Relaxed crystal structures

BNSe (P21), relaxed in r2SCAN+rVV10:
{"group": "P2_1", "cell": {"a": 5, "b": 4.328, "c": 25.825, "beta": 89.36}, "sites": [["B", "2a", 0.125, 0, 0], ["B", "2a", 0.625, 0, 0], ["N", "2a", 0.125, 0.3334, 0], ["N", "2a", 0.625, 0.3334, 0], ["N", "2a", 0.1179, -0.0001, 0.1268], ["N", "2a", 0.6179, -0.0001, 0.127], ["N", "2a", 0.368, 0.4999, 0.1266], ["N", "2a", 0.8679, 0.4998, 0.1265], ["B", "2a", 0.1178, 0.3332, 0.1265], ["B", "2a", 0.6181, 0.3331, 0.1267], ["B", "2a", 0.368, 0.8335, 0.1268], ["B", "2a", 0.8679, 0.8332, 0.1269], ["Se", "2a", 0.1742, 0.4733, 0.2507], ["Se", "2a", 0.5127, -0.1954, 0.2812], ["Se", "2a", 0.8417, 0.4656, 0.3167], ["Se", "2a", 0.1738, -0.0354, 0.3944], ["Se", "2a", 0.5046, 0.305, 0.4279], ["Se", "2a", 0.8366, -0.0374, 0.4605]]}

WSeS (Cm), relaxed in r2SCAN+rVV10:
{"group": "Cm", "cell": {"a": 12.988, "b": 3.237, "c": 5.591, "beta": 96.86}, "sites": [["W", "2a", 0, 0, 0], ["W", "2a", 0.5004, 0, 0.5004], ["Se", "2a", 0.1331, 0, 0.3701], ["Se", "2a", 0.3672, 0, 0.7972], ["S", "2a", 0.6176, 0, 0.8665], ["S", "2a", 0.8828, 0, 0.3007]]}
